Relaxed structures: Pd3Ti on amorphous SiO2

The learned potential PET-MAD made the oxide and the electrode by melting and quenching. DFT then relaxed the atoms toward forces of 0.1 eV/Å.

A periodic stack of oxide and electrode (O68Pd59Si34Ti19), relaxed in r2SCAN:
180
Lattice="10.5 0 0 0 10.5 0 0 0 24.8839" pbc="T T T"
Si 6.068 5.071 0.216
O 8.464 2.903 0.323
Si 3.343 6.141 0.257
O 2.457 4.779 0.486
O 4.916 9.848 0.57
O 7.469 9.993 0.687
Si 3.617 0.324 0.806
O 4.813 5.848 0.82
Si 10.296 7.304 0.82
O 0.134 5.726 0.922
O 8.677 7.395 0.896
O 0.426 3.055 1.171
O 2.776 7.289 1.222
O 2.361 9.9 1.217
O 7.242 5.135 1.333
Si 1.115 4.533 1.373
Si 9.417 2.545 1.573
O 9.254 0.953 1.98
O 3.75 1.425 2.019
Si 7.881 6.471 1.963
O 0.533 8.178 1.995
Si 2.125 8.521 2.009
Si 7.808 0.157 2.132
O 6.795 1.365 2.519
O 6.666 7.287 2.635
O 8.905 3.465 2.801
O 1.398 4.63 2.972
O 9.028 6.217 3.077
O 5.233 3.279 3.304
Si 3.992 2.177 3.443
O 7.589 9.595 3.364
O 2.831 8.71 3.463
Si 6.319 2.146 3.846
Si 6.826 8.243 3.927
O 2.643 2.685 4.162
Si 8.959 3.474 4.411
Si 1.454 3.807 4.373
O 5.002 1.263 4.483
O 5.296 8.355 4.504
O 0.019 3.062 4.725
Si 9.067 6.422 4.682
O 7.609 2.548 4.774
Si 3.686 8.468 4.814
O 7.878 7.52 4.976
O 8.673 4.89 5.166
O 0.068 6.813 5.154
O 1.801 4.875 5.536
O 2.853 7.287 5.634
O 3.575 9.62 5.975
Si 1.421 6.408 6.079
Ti 4.495 0.581 6.984
Pd 6.849 1.714 7.312
Pd 4.181 2.92 7.295
Pd 7.846 4.34 7.658
Ti 2.979 8.518 7.702
Pd 7.984 9.753 7.669
Pd 5.544 8.816 7.864
Pd 9.934 1.215 7.987
Pd 1.942 0.369 8.099
Pd 8.683 7.028 8.103
Pd 1.605 3.022 8.34
Pd 1.136 6.962 8.304
Pd 5.959 6.159 8.481
Ti 10.327 9.245 8.494
Pd 10.238 4.747 8.837
Pd 3.338 5.148 9.054
Pd 5.867 3.509 9.318
Ti 6.531 0.712 9.473
Pd 4.139 10.38 9.635
Ti 3.629 2.392 9.707
Pd 8.42 2.521 9.757
Ti 7.042 8.105 9.789
Ti 8.161 5.225 10.008
Pd 4.183 7.66 10.025
Pd 1.684 9.04 10.199
Ti 0.463 1.655 10.301
Pd 8.751 10.287 10.269
Pd 9.578 7.785 10.625
Pd 1.191 6.088 10.85
Ti 5.059 5.386 10.865
Pd 2.096 3.674 11.147
Pd 5.475 1.676 11.48
Pd 9.903 3.944 11.475
Pd 2.631 1.065 11.653
Pd 5.986 9.452 11.667
Pd 7.041 3.87 11.844
Pd 7.084 6.725 11.978
Pd 0.132 10.267 12.222
Pd 8.203 1.362 12.428
Pd 3.444 6.41 12.408
Ti 1.099 7.851 12.517
Pd 3.358 9.135 12.535
Ti 8.3 9.054 12.63
Pd 4.248 3.735 12.905
Pd 9.616 6.222 12.989
Pd 0.689 2.245 13.225
Pd 1.584 4.87 13.701
Pd 4.342 1.062 13.796
Pd 8.83 3.614 13.939
Pd 5.262 7.706 13.975
Pd 6.445 5.13 14.204
Ti 6.526 2.496 14.306
Pd 6.863 10.258 14.375
Pd 10.12 8.682 14.452
Pd 1.805 10.426 14.482
Ti 9.544 0.921 14.58
Pd 7.808 7.466 14.7
Ti 2.629 2.627 14.838
Ti 4.095 5.55 14.773
Pd 2.134 7.482 14.834
Ti 4.172 9.462 15.175
Ti 10.322 6.082 15.479
Pd 0.24 3.59 15.782
Pd 5.383 1.083 16.311
Pd 8.092 2.18 16.255
Pd 8.134 4.906 16.31
Pd 5.255 3.928 16.398
Pd 2.559 4.968 16.486
Ti 0.664 9.105 16.617
Pd 8.737 10.055 16.556
Pd 0.619 1.087 16.716
Pd 6.297 8.745 16.804
Pd 3.887 7.431 16.905
Pd 3.072 2.358 17.087
Pd 8.897 7.409 17.182
Pd 2.962 10.076 17.184
Ti 6.211 6.313 17.296
Pd 1.094 6.961 17.597
O 6.805 0.45 18.721
O 6.053 6.331 19.117
Si 6.263 9.39 19.093
O 8.883 1.868 19.314
O 1.252 1.939 19.481
Si 7.385 1.468 19.83
O 3.909 2.464 19.761
O 6.507 2.826 19.925
O 0.916 5.755 20.014
Si 10.245 2.026 20.143
O 7.346 8.798 20.327
O 5.237 9.811 20.436
Si 2.52 2.147 20.518
Si 5.102 3.169 20.636
Si 5.861 6.049 20.695
O 4.883 4.752 20.777
O 10.134 3.502 20.852
Si 0.879 4.495 21.128
O 10.292 0.777 21.154
O 2.635 7.36 21.191
O 7.318 0.718 21.293
O 2.152 3.521 21.316
O 7.305 5.649 21.334
Si 1.138 6.819 21.274
Si 6.565 9.749 21.444
O 2.757 0.925 21.532
O 5.148 7.22 21.617
O 0.164 8.056 21.602
O 4.973 2.559 22.148
Si 3.743 7.639 22.332
O 0.903 5.581 22.358
Si 10.243 0.555 22.736
O 7.4 2.944 22.814
Si 7.907 5.84 22.82
O 3.499 9.192 22.808
Si 2.721 0.12 22.93
O 8.538 7.304 22.892
Si 9.793 8.274 22.966
O 6.372 9.432 23.056
O 9.254 9.808 23.051
O 9.877 2.019 23.329
O 9.023 4.729 23.305
O 1.15 10.494 23.285
Si 5.95 2.59 23.425
Si 8.761 3.156 23.638
O 3.454 6.675 23.616
O 6.638 5.849 23.814
O 3.319 0.95 24.213
O 6.093 1.215 24.194
O 0.211 7.904 24.257
Si 6.233 10.168 24.523
O 5.549 3.634 24.594

A periodic stack of oxide and electrode (O68Pd59Si34Ti19), relaxed in r2SCAN:
180
Lattice="10.5 0 0 0 10.5 0 0 0 26.9221" pbc="T T T"
O 6.577 7.376 0.19
O 5.035 5.218 0.419
Si 3.188 8.322 0.514
Si 4.898 3.662 0.831
O 6.407 3.092 0.979
O 9.073 3.772 0.979
Si 10.443 4.667 1.038
Si 5.566 6.566 1.142
O 6.85 9.904 1.066
O 1.278 3.799 1.346
O 4.298 7.535 1.395
O 2.468 9.387 1.478
Si 7.827 3.072 1.77
O 2.209 1.474 2.007
O 8.203 1.52 2.016
O 3.902 3.552 2.115
O 10.216 5.737 2.232
Si 7.564 0.07 2.349
Si 2.355 3.052 2.292
O 6.39 6.151 2.475
Si 2.167 10.478 2.614
O 8.726 9.539 2.772
O 7.523 3.834 3.174
O 0.718 10.168 3.226
O 6.494 0.254 3.55
Si 7.071 5.308 3.683
O 2.021 3.405 3.834
Si 10.006 6.216 3.76
Si 9.973 9.324 3.769
O 3.253 10.425 3.811
O 10.353 7.777 3.863
O 8.45 6 4.205
O 4.481 7.449 4.441
O 0.601 5.474 4.702
O 10.189 1.882 4.806
O 5.914 5.191 4.835
Si 1.811 4.465 5.033
Si 6.308 0.292 5.16
O 9.534 9.854 5.242
O 3.233 5.19 5.346
Si 4.608 6.04 5.297
Si 3.432 0.277 5.377
O 4.887 1.035 5.507
Si 9.234 0.868 5.728
O 6.143 9.247 5.69
O 7.626 1.044 5.782
Si 4.794 8.344 5.806
O 2.155 1.095 5.922
Si 0.813 1.996 6.04
O 3.575 9.353 6.169
O 1.311 3.523 6.282
O 4.886 6.936 6.692
O 10.17 1.288 7.05
Pd 9.638 7.532 8.54
Pd 4.722 1.874 8.598
Pd 7.127 3.233 8.849
Pd 1.939 4.273 8.816
Pd 9.602 4.75 8.857
Pd 3.981 6.189 9.007
Pd 1.656 9.096 9.002
Pd 9.678 10.247 9.086
Pd 7.091 6.051 9.23
Pd 7.035 0.478 9.301
Ti 1.163 6.544 9.312
Pd 1.141 1.533 9.723
Ti 9.26 2.127 9.881
Pd 4.364 10.051 10.063
Pd 7.887 8.543 10.318
Ti 5.431 7.743 10.428
Pd 3.305 2.802 10.639
Ti 5.862 2.059 10.762
Ti 9.049 6.229 10.799
Pd 5.391 4.68 10.899
Pd 2.904 7.824 10.899
Pd 0.435 3.899 11.073
Ti 0.126 8.976 11.098
Ti 2.881 5.179 11.221
Pd 8.034 3.861 11.264
Pd 2.128 10.401 11.606
Pd 8.877 0.251 11.664
Pd 6.347 10.042 11.919
Pd 0.728 6.471 11.982
Pd 7.019 6.609 12.155
Ti 1.686 2.127 12.594
Pd 4.24 1.452 12.757
Pd 4.393 6.775 12.85
Ti 4.198 9.359 12.893
Pd 9.607 2.416 12.994
Pd 9.134 8.133 13.032
Pd 6.887 1.972 13.141
Pd 3.918 4.11 13.26
Ti 6.446 4.464 13.313
Pd 9.137 5.207 13.31
Pd 1.77 8.364 13.455
Pd 1.073 4.298 13.739
Pd 0.179 0.045 13.772
Pd 6.481 8.313 14.085
Ti 8.141 0.107 14.376
Ti 2.563 6.122 14.571
Pd 2.734 0.14 14.754
Pd 5.484 0.27 14.848
Pd 0.157 6.704 15.074
Pd 2.829 2.714 15.174
Pd 8.248 3.363 15.168
Pd 3.976 8.192 15.236
Pd 5.531 3.031 15.349
Pd 5.462 5.823 15.29
Ti 7.978 6.201 15.331
Ti 0.189 2.277 15.373
Pd 8.619 8.54 15.703
Ti 1.072 9.049 15.904
Pd 1.274 4.306 16.636
Ti 6.159 8.952 16.617
Pd 9.816 0.152 16.677
Pd 7.248 1.244 16.718
Ti 3.815 4.68 16.865
Ti 4.366 1.317 16.994
Pd 2.183 6.844 17.002
Pd 9.338 5.285 17.145
Pd 1.63 1.368 17.242
Ti 6.935 3.905 17.283
Pd 3.002 9.525 17.392
Pd 9.54 2.685 17.538
Pd 10.171 7.833 17.631
Pd 7.242 6.827 17.739
Pd 4.646 7.417 17.891
Pd 7.928 9.497 18.204
Pd 3.203 3.102 18.501
Pd 5.321 10.172 18.659
Pd 5.353 5.015 18.786
Pd 5.779 2.352 18.864
O 10.438 7.574 19.864
O 0.68 2.184 20.463
O 0.157 4.963 20.69
O 1.454 9.944 20.826
Si 0.397 8.695 21.009
Si 10.152 6.443 21.082
Si 0.029 3.452 21.294
Si 1.303 0.989 21.422
O 9.489 9.381 21.436
O 8.972 3.115 21.47
O 8.63 6.372 21.661
O 2.62 1.73 22.054
O 6.399 2.949 22.091
O 0.588 7.418 22.076
O 3.447 7.035 22.293
O 8.053 0.762 22.377
Si 7.9 2.351 22.389
O 6.257 7.512 22.414
O 0.227 0.805 22.643
O 0.813 3.504 22.728
O 3.229 4.426 22.727
Si 9.379 10.404 22.676
Si 7.551 6.617 22.861
Si 2.357 3.07 22.991
Si 4.784 7.584 23.1
O 6.885 5.255 23.388
Si 3.194 5.877 23.469
Si 6.506 3.721 23.563
O 4.527 9.079 23.647
O 7.894 2.914 23.945
O 8.308 7.289 24.116
O 9.344 9.69 24.098
O 4.549 6.414 24.267
O 2.711 2.627 24.502
O 5.254 3.415 24.5
O 1.962 5.888 24.526
O 4.604 0.853 24.917
Si 9.257 8.314 24.925
Si 4.179 2.379 25.133
Si 4.803 9.77 25.08
O 0.209 7.685 25.161
O 6.332 9.456 25.484
Si 1.151 6.541 25.783
O 3.832 9.156 26.211
O 8.651 8.696 26.377
O 0.238 5.436 26.559
O 4.112 2.754 26.685
Si 7.1 8.863 26.774
O 2.152 7.229 26.851

A periodic stack of oxide and electrode (O68Pd59Si34Ti19), relaxed in r2SCAN:
180
Lattice="10.5 0 0 0 10.5 0 0 0 27.5827" pbc="T T T"
O 5.457 1.865 0.154
O 8.388 8.693 0.798
Si 9.786 7.872 0.878
O 3.37 0.627 1.121
Si 6.905 9.237 1.078
O 0.258 8.955 1.54
O 6.775 0.253 1.737
Si 6.014 1.681 1.654
O 10.015 6.518 1.779
O 6.379 8.109 2.095
O 6.642 3.109 2.22
O 1.188 0.652 2.301
O 2.151 6.348 2.403
O 4.346 4.716 2.5
Si 2.766 1.005 2.611
O 4.709 1.95 2.717
Si 0.22 9.986 2.76
Si 0.61 5.961 2.859
O 0.568 4.35 3.043
Si 5.257 3.502 3.068
O 9.256 0.083 3.231
Si 3.507 5.946 3.21
O 2.352 2.444 3.331
O 4.537 7.156 3.497
Si 6.056 7.687 3.587
O 3.328 10.391 3.688
Si 1.008 3.104 3.996
O 0.798 9.247 4.075
O 10.132 2.285 4.272
O 0.228 6.572 4.308
O 7.031 6.592 4.342
O 6.305 8.997 4.517
Si 9.169 1.014 4.585
O 5.47 3.785 4.623
O 2.993 5.538 4.665
O 7.615 1.429 4.964
Si 3.592 10.38 5.291
O 4.748 1.053 5.431
O 1.561 3.516 5.478
Si 0.688 9.661 5.638
O 9.898 0.161 5.787
Si 7.404 6.413 5.925
Si 0.105 6.714 5.909
Si 6.291 1.299 5.956
Si 2.425 4.789 5.964
O 4.32 9.094 6.042
O 2.106 10.416 5.996
Si 5.946 9.042 6.103
Si 5.425 4.029 6.235
O 9 6.354 6.22
O 0.396 8.244 6.387
O 6.523 5.198 6.529
O 1.276 5.786 6.615
O 3.868 4.353 6.692
O 6.602 10.387 6.738
O 6.088 2.655 6.832
O 6.707 7.721 6.77
Ti 6.657 7.573 9.032
Pd 4.578 2.035 9.203
Pd 6.783 10.152 9.242
Pd 1.515 10.39 9.235
Pd 1.705 2.609 9.326
Pd 9.395 2.85 9.287
Pd 4.202 7.201 9.337
Pd 4.103 9.874 9.329
Pd 9.385 0.11 9.432
Pd 9.299 7.854 9.364
Pd 3.662 4.618 9.473
Pd 1.491 7.684 9.514
Pd 0.493 5.034 9.828
Pd 6.651 3.906 10.116
Pd 7.73 6.348 10.943
Ti 5.45 0.757 11.16
Pd 2.874 1.08 11.248
Pd 5.682 8.527 11.19
Ti 8.22 9.161 11.229
Pd 7.825 1.481 11.265
Ti 8.864 4 11.274
Ti 5.13 5.853 11.408
Pd 2.561 6.157 11.417
Ti 2.863 8.882 11.363
Pd 0.29 9.435 11.384
Pd 0.084 1.766 11.463
Ti 1.913 3.655 11.544
Pd 4.516 3.221 11.585
Ti 10.498 6.806 11.56
Pd 6.637 4.621 12.969
Pd 4.418 10.188 13.203
Pd 4.137 7.515 13.321
Pd 7.128 10.075 13.293
Pd 6.189 2.027 13.437
Pd 9.132 5.579 13.439
Pd 6.844 7.353 13.37
Pd 1.736 0.013 13.465
Ti 9.634 0.372 13.547
Pd 1.484 7.809 13.467
Pd 9.354 8.309 13.494
Pd 8.825 2.82 13.622
Pd 3.827 4.828 13.587
Ti 3.572 2.135 13.685
Pd 1.204 5.148 13.655
Pd 0.998 2.532 13.833
Ti 5.593 8.754 15.2
Pd 5.477 6.127 15.387
Pd 5.208 3.466 15.524
Pd 7.699 4.426 15.525
Ti 2.74 6.462 15.543
Pd 3.09 9.106 15.466
Pd 0.363 9.503 15.514
Ti 8.187 6.974 15.559
Pd 4.891 0.738 15.693
Ti 10.299 4.13 15.746
Pd 0.147 6.733 15.741
Ti 7.306 1.632 15.765
Pd 2.471 3.526 15.776
Pd 8.102 9.605 15.778
Pd 9.818 1.513 15.877
Ti 1.95 0.995 16.007
Pd 4.513 7.802 17.406
Ti 4.603 2.4 17.648
Pd 3.918 4.922 17.612
Ti 6.317 5.381 17.598
Pd 1.798 7.937 17.554
Pd 9.651 8.374 17.643
Pd 1.268 5.2 17.66
Pd 8.931 5.618 17.71
Pd 7.141 7.782 17.821
Ti 5.981 10.037 17.767
Pd 7.324 3.131 17.888
Pd 3.449 10.447 17.926
Pd 0.659 0.3 17.965
Pd 8.283 0.585 18.043
Pd 10.087 3.029 18.052
Pd 2.27 2.502 18.277
Pd 5.948 1.319 19.398
O 9.706 9.233 20.149
O 2.113 8.326 20.683
O 7.678 7.661 20.955
Si 0.682 9.048 20.957
O 1.087 0.095 21.189
O 4.921 8.153 21.205
O 3.353 6.122 21.366
Si 3.352 7.731 21.549
Si 8.863 8.662 21.465
O 5.923 5.723 21.611
Si 6.263 7.325 21.704
O 1.693 2.454 22.095
O 10.332 8.227 22.142
Si 4.471 5.334 22.25
O 3.964 3.808 22.299
Si 1.201 0.976 22.507
O 8.137 9.584 22.617
Si 2.534 3.488 23.01
O 3.11 8.035 23.142
O 6.523 7.702 23.268
O 1.665 4.83 23.355
O 10.36 0.913 23.485
O 2.11 0.221 23.671
O 4.501 5.934 23.772
Si 7.423 8.883 23.919
O 2.833 2.784 24.43
Si 3.68 7.186 24.419
Si 0.805 0.255 24.686
O 0.05 6.507 24.675
Si 1.314 5.494 24.812
O 6.431 9.83 24.794
O 8.548 8.235 24.89
O 0.407 9.288 25.218
O 2.514 6.479 25.299
Si 10.052 7.896 25.381
O 4.499 8.15 25.422
O 0.994 1.413 25.823
Si 1.949 2.753 25.785
O 1.169 4.2 25.837
Si 5.282 9.479 25.906
O 4.217 0.187 26.177
O 10.133 7.508 26.946
O 3.026 2.531 26.965
O 6.031 9.197 27.315
Si 3.978 1.283 27.358
